Relaxed structures: Fm-3m Al(100) on I-43d Bi4Si3O12(110)

19 cells of Al(100) on 2 of Bi4Si3O12(110), with [01-2] along [1-1-1]; the film is strained by +0.3% and −1.6% in the plane and +0.9% along its normal. The learned potential PET-MAD placed the film on the substrate, for up to three pairs of terminations. DFT then relaxed up to 6 Å on each side of the interface, with the rest of the substrate held and the rest of the film rigid, and the same atoms of each slab alone.

The interface (Al114Bi40O120Si30), relaxed in r2SCAN+rVV10:
304
Lattice="8.8671 0 0 2.9557 16.7199 0 0 0 44.8" pbc="T T F"
O 7.631 4.658 7.12
O 4.675 13.018 7.12
Bi 5.412 4.82 7.835
Bi 2.457 13.18 7.835
O 4.098 3.221 8.079
O 10.01 11.581 8.079
O 8.679 2.297 8.263
O 5.723 10.657 8.263
Si 8.131 3.811 8.395
Si 5.176 12.171 8.395
Bi 9.54 7.048 8.736
Bi 6.585 15.408 8.736
O 4.181 0.701 8.988
O 10.093 9.061 8.988
O 6.651 3.698 9.16
O 4.493 8.1 9.235
O 3.696 12.058 9.16
O 10.405 16.459 9.235
Si 3.809 2.229 9.335
O 9.15 4.697 9.341
Si 9.72 10.589 9.335
O 6.194 13.057 9.341
Bi 0.358 1.004 9.783
O 2.231 2.367 9.772
O 2.39 6.398 9.764
Bi 6.27 9.363 9.783
O 8.143 10.727 9.772
O 8.302 14.758 9.764
O 4.858 5.55 9.916
O 10.769 13.91 9.916
Si 3.929 6.907 10.139
Si 9.841 15.267 10.139
O 8.359 7.369 10.454
O 5.404 15.729 10.454
O 4.603 2.641 10.721
O 10.514 11.001 10.721
Bi 1.614 4.24 11.022
Bi 7.526 12.6 11.022
Bi 6.087 4.132 11.307
Bi 3.131 12.492 11.307
O 8.935 2.558 11.521
O 5.979 10.918 11.521
O 3.819 7.352 11.703
O 9.73 15.712 11.703
Si 8.132 6.8 11.974
Si 5.176 15.16 11.974
Bi 4.887 0.674 12.24
O 8.962 5.418 12.212
O 6.554 6.495 12.179
Bi 1.931 9.034 12.24
O 6.006 13.778 12.212
O 3.598 14.855 12.179
O 6.561 2.07 12.511
O 3.605 10.43 12.511
O 4.516 4.595 12.764
O 10.427 12.955 12.764
Si 8.137 2.074 12.901
Si 5.182 10.434 12.901
O 8.669 7.901 13.053
O 5.714 16.261 13.053
O 8.669 0.612 13.318
O 5.714 8.972 13.318
Bi 4.912 6.947 13.528
Bi 10.824 15.307 13.528
O 3.863 2.047 13.598
O 2.121 4.018 13.568
O 9.774 10.407 13.598
O 8.032 12.378 13.568
Si 3.695 3.657 13.796
Si 9.606 12.017 13.796
O 2.758 8.207 14.113
O 8.669 16.567 14.113
O 8.296 3.067 14.186
O 5.34 11.426 14.186
Bi 1.957 0.736 14.701
Bi 9.346 4.916 14.701
Bi 7.868 9.096 14.701
Bi 6.39 13.275 14.701
O 6.818 7.246 15.216
O 3.863 15.606 15.216
O 4.236 4.027 15.289
O 10.147 12.387 15.289
Si 2.217 7.837 15.606
Si 8.128 16.197 15.606
O 2.385 6.227 15.804
O 9.51 8.198 15.835
O 8.296 14.587 15.804
O 6.554 16.558 15.835
Bi 6.39 2.767 15.874
Bi 3.434 11.127 15.874
O 7.191 4.792 16.085
O 4.236 13.152 16.085
O 1.28 3.721 16.349
O 7.191 12.081 16.349
Si 6.65 6.27 16.511
Si 3.695 14.63 16.511
O 6.037 0.357 16.673
O 3.081 8.717 16.673
O 5.076 6.287 16.938
O 10.988 14.647 16.938
Bi 3.434 4.857 17.148
Bi 9.346 13.217 17.148
O 1.604 1.249 17.188
O 8.032 2.234 17.218
O 7.515 9.609 17.188
O 5.076 10.594 17.218
Si 0.739 2.612 17.416
Si 6.65 10.972 17.416
O 5.34 3.246 17.733
O 2.385 11.606 17.733
O 7.515 6.754 17.806
O 4.559 15.114 17.806
Bi 2.997 0 18.321
Bi 7.431 0 18.321
Bi 4.475 8.36 18.321
Bi 8.908 8.36 18.321
O 3.081 6.754 18.836
O 8.993 15.114 18.836
O 0.907 3.246 18.909
O 6.818 11.606 18.909
Si 5.172 2.612 19.226
Si 2.217 10.972 19.226
O 3.599 2.234 19.424
O 9.51 10.594 19.424
O 6.037 1.249 19.455
Bi 7.868 4.857 19.494
O 3.081 9.609 19.455
Bi 4.912 13.217 19.494
O 9.51 6.287 19.704
O 6.554 14.647 19.704
O 1.612 0.351 20.035
O 7.54 8.706 19.999
Si 2.215 6.249 20.121
Si 8.134 14.585 20.101
O 5.722 3.667 20.326
O 2.806 12.068 20.254
O 2.765 4.781 20.507
O 8.652 13.119 20.523
Bi 1.972 2.794 20.771
O 6.79 6.226 20.784
Bi 7.882 11.112 20.778
O 3.908 14.599 20.838
O 5.092 8.248 20.854
O 10.967 16.566 20.854
Si 6.659 7.821 21.048
Si 3.677 16.18 21.065
O 8.749 4.09 21.311
O 5.773 12.442 21.308
O 8.342 15.531 21.448
O 2.387 7.194 21.48
Bi 6.336 0.793 21.887
Bi 3.459 9.24 21.948
Bi 4.95 4.946 22.04
Bi 10.81 13.248 22.005
O 9.848 11.356 22.393
O 3.697 3.244 22.573
O 7.203 8.095 22.568
O 4.114 16.443 22.641
O 3.893 0.684 22.79
Si 8.19 3.77 22.811
Si 5.186 12.141 22.805
Bi 6.491 15.17 22.848
O 8.377 2.118 22.935
O 6.6 4.011 22.982
O 5.408 10.506 22.982
O 3.585 12.29 22.963
Bi 9.698 6.861 23.141
O 10.217 8.991 23.348
O 4.256 8.13 23.643
Si 3.744 2.042 23.658
Si 9.629 10.469 23.755
O 5.958 13.12 23.826
O 10.092 16.461 23.807
O 9.03 4.623 23.882
O 8.047 10.464 24.05
O 10.082 13.796 24.083
Bi 6.438 9.165 24.244
Bi 0.256 0.71 24.289
O 4.725 5.621 24.342
O 7.802 15.281 24.482
O 2.357 2.076 24.582
Si 3.846 6.921 24.649
Si 9.406 15.142 24.555
O 5.013 2.157 24.652
O 2.26 6.621 24.669
O 10.42 10.999 25.063
Bi 6.894 5.066 25.564
Bi 3.85 13.047 25.693
O 4.276 7.524 26.19
O 9.712 15.265 26.224
Al 2.304 2.556 26.326
Al 5.036 2.114 26.373
Al 10.267 11.485 26.712
Al 8.774 3.443 27.275
Al 5.771 14.264 27.287
Al 11.151 14.713 27.316
Al 3.303 0.211 27.392
Al 5.75 7.196 27.384
Al 3.128 8.222 27.443
Al 2.172 5.189 27.507
Al 9.392 8.958 27.525
Al 4.208 10.856 27.538
Al 7.826 12.517 27.518
Al 8.391 15.307 27.482
Al 0.649 0.465 27.637
Al 4.805 4.508 27.595
Al 8.557 6.359 27.58
Al 6.794 9.891 27.563
Al 6.974 1.222 27.718
Al 2.339 10.035 29.404
Al 3.337 12.631 29.423
Al 9.605 13.463 29.395
Al 5.848 2.93 29.543
Al 6.741 5.525 29.509
Al 4.071 6.424 29.471
Al 1.494 7.309 29.492
Al 7.638 8.147 29.518
Al 4.987 9.018 29.479
Al 8.596 10.791 29.507
Al 5.959 11.728 29.497
Al 4.335 15.209 29.493
Al 4.932 0.308 29.561
Al 3.151 3.756 29.643
Al 9.398 4.671 29.637
Al 10.512 16.097 29.563
Al 2.282 1.176 29.677
Al 8.528 2.078 29.66
Al 6.956 14.316 29.651
Al 5.874 7.313 31.509
Al 3.23 8.219 31.502
Al 9.445 9.082 31.522
Al 6.81 9.967 31.508
Al 4.167 10.829 31.503
Al 10.424 11.718 31.48
Al 7.786 12.562 31.548
Al 5.111 13.439 31.546
Al 11.364 14.323 31.528
Al 8.746 15.21 31.531
Al 0.461 0.247 31.565
Al 6.707 1.147 31.576
Al 4.083 2.031 31.575
Al 1.385 2.921 31.619
Al 7.582 3.812 31.579
Al 4.944 4.691 31.56
Al 2.316 5.568 31.553
Al 8.533 6.447 31.557
Al 6.063 16.094 31.564
Al 4.89 0.271 33.544
Al 2.245 1.151 33.544
Al 8.468 2.03 33.544
Al 5.823 2.91 33.544
Al 3.179 3.791 33.544
Al 9.401 4.67 33.544
Al 6.757 5.551 33.544
Al 4.112 6.43 33.544
Al 1.468 7.311 33.544
Al 7.69 8.191 33.544
Al 5.046 9.07 33.544
Al 2.401 9.95 33.544
Al 8.624 10.83 33.544
Al 5.979 11.71 33.544
Al 3.334 12.59 33.544
Al 9.557 13.47 33.544
Al 6.912 14.35 33.544
Al 4.268 15.23 33.544
Al 10.49 16.11 33.544
Al 0.455 0.271 35.569
Al 6.678 1.151 35.569
Al 4.033 2.03 35.569
Al 1.388 2.91 35.569
Al 7.611 3.791 35.569
Al 4.966 4.67 35.569
Al 2.322 5.55 35.569
Al 8.544 6.43 35.569
Al 5.9 7.31 35.569
Al 3.255 8.19 35.569
Al 9.478 9.07 35.569
Al 6.833 9.95 35.569
Al 4.189 10.83 35.569
Al 10.411 11.71 35.569
Al 7.766 12.59 35.569
Al 5.122 13.47 35.569
Al 11.344 14.35 35.569
Al 8.7 15.23 35.569
Al 6.055 16.11 35.569
Al 4.89 0.269 37.61
Al 2.245 1.149 37.61
Al 8.468 2.029 37.61
Al 5.823 2.909 37.61
Al 3.179 3.789 37.61
Al 9.401 4.669 37.61
Al 6.756 5.549 37.61
Al 4.112 6.429 37.61
Al 1.467 7.309 37.61
Al 7.69 8.189 37.61
Al 5.045 9.069 37.61
Al 2.401 9.949 37.61
Al 8.623 10.829 37.61
Al 5.979 11.709 37.61
Al 3.334 12.589 37.61
Al 9.557 13.469 37.61
Al 6.912 14.349 37.61
Al 4.268 15.229 37.61
Al 10.49 16.109 37.61

The strained slab of Fm-3m Al(100) alone (Al114), relaxed in r2SCAN+rVV10:
114
Lattice="8.8671 0 0 2.9557 16.7199 0 0 0 24" pbc="T T F"
Al 0.486 0.276 7.018
Al 6.709 1.157 7.018
Al 4.064 2.037 7.018
Al 1.42 2.917 7.018
Al 7.642 3.796 7.018
Al 4.997 4.676 7.018
Al 2.353 5.556 7.018
Al 8.575 6.436 7.018
Al 5.931 7.316 7.018
Al 3.286 8.197 7.018
Al 9.509 9.076 7.018
Al 6.864 9.957 7.018
Al 4.22 10.836 7.018
Al 10.442 11.716 7.018
Al 7.798 12.596 7.018
Al 5.153 13.476 7.018
Al 11.376 14.356 7.018
Al 8.731 15.236 7.018
Al 6.086 16.116 7.018
Al 4.92 0.277 9.022
Al 2.275 1.157 9.022
Al 8.498 2.037 9.022
Al 5.853 2.917 9.022
Al 3.209 3.797 9.022
Al 9.431 4.677 9.022
Al 6.786 5.556 9.022
Al 4.142 6.436 9.022
Al 1.497 7.316 9.022
Al 7.72 8.197 9.022
Al 5.075 9.076 9.022
Al 2.431 9.957 9.022
Al 8.653 10.836 9.022
Al 6.009 11.716 9.022
Al 3.364 12.597 9.022
Al 9.587 13.476 9.022
Al 6.942 14.357 9.022
Al 4.297 15.236 9.022
Al 10.52 16.116 9.022
Al 0.486 0.276 11.034
Al 6.708 1.157 11.034
Al 4.064 2.037 11.034
Al 1.419 2.917 11.034
Al 7.642 3.796 11.034
Al 4.997 4.676 11.034
Al 2.353 5.556 11.034
Al 8.575 6.436 11.034
Al 5.931 7.316 11.034
Al 3.286 8.197 11.034
Al 9.509 9.076 11.034
Al 6.864 9.957 11.034
Al 4.22 10.836 11.034
Al 10.442 11.716 11.034
Al 7.797 12.596 11.034
Al 5.153 13.476 11.034
Al 11.375 14.356 11.034
Al 8.731 15.236 11.034
Al 6.086 16.116 11.034
Al 4.919 0.277 13.014
Al 2.275 1.157 13.014
Al 8.497 2.037 13.014
Al 5.853 2.917 13.014
Al 3.208 3.797 13.014
Al 9.431 4.677 13.014
Al 6.786 5.557 13.014
Al 4.142 6.437 13.014
Al 1.497 7.317 13.014
Al 7.72 8.197 13.014
Al 5.075 9.077 13.014
Al 2.43 9.957 13.014
Al 8.653 10.837 13.014
Al 6.008 11.717 13.014
Al 3.364 12.597 13.014
Al 9.586 13.477 13.014
Al 6.942 14.357 13.014
Al 4.297 15.237 13.014
Al 10.52 16.117 13.014
Al 0.484 0.277 15.04
Al 6.707 1.157 15.04
Al 4.062 2.037 15.04
Al 1.418 2.917 15.04
Al 7.64 3.797 15.04
Al 4.996 4.677 15.04
Al 2.351 5.557 15.04
Al 8.573 6.437 15.04
Al 5.929 7.317 15.04
Al 3.284 8.197 15.04
Al 9.507 9.077 15.04
Al 6.862 9.957 15.04
Al 4.218 10.837 15.04
Al 10.44 11.717 15.04
Al 7.796 12.597 15.04
Al 5.151 13.477 15.04
Al 11.374 14.357 15.04
Al 8.729 15.237 15.04
Al 6.085 16.117 15.04
Al 4.919 0.275 17.081
Al 2.275 1.155 17.081
Al 8.497 2.035 17.081
Al 5.852 2.915 17.081
Al 3.208 3.795 17.081
Al 9.43 4.675 17.081
Al 6.786 5.555 17.081
Al 4.141 6.435 17.081
Al 1.497 7.315 17.081
Al 7.719 8.195 17.081
Al 5.075 9.075 17.081
Al 2.43 9.955 17.081
Al 8.653 10.835 17.081
Al 6.008 11.715 17.081
Al 3.363 12.595 17.081
Al 9.586 13.475 17.081
Al 6.941 14.355 17.081
Al 4.297 15.235 17.081
Al 10.519 16.115 17.081
